Relaxed crystal structures

In2Ga (I4/mcm), relaxed in r2SCAN+rVV10:
{"group": "I4/mcm", "cell": {"a": 7.079, "c": 5.582}, "sites": [["In", "8h", 0.1539, 0.6539, 0], ["Ga", "4a", 0, 0, 0.25]]}

In2Ga (C2/m), relaxed in r2SCAN+rVV10:
{"group": "C2/m", "cell": {"a": 9.733, "b": 4.295, "c": 6.781, "beta": 101.45}, "sites": [["Ga", "4i", 0.3349, 0, 0.1593], ["In", "2a", 0, 0, 0], ["In", "2c", 0, 0, 0.5], ["In", "4i", 0.3272, 0, 0.6842]]}

Ga (Fm-3m), relaxed in PBEsol:
{"group": "Fm-3m", "cell": {"a": 4.136}, "sites": [["Ga", "4a", 0, 0, 0]]}
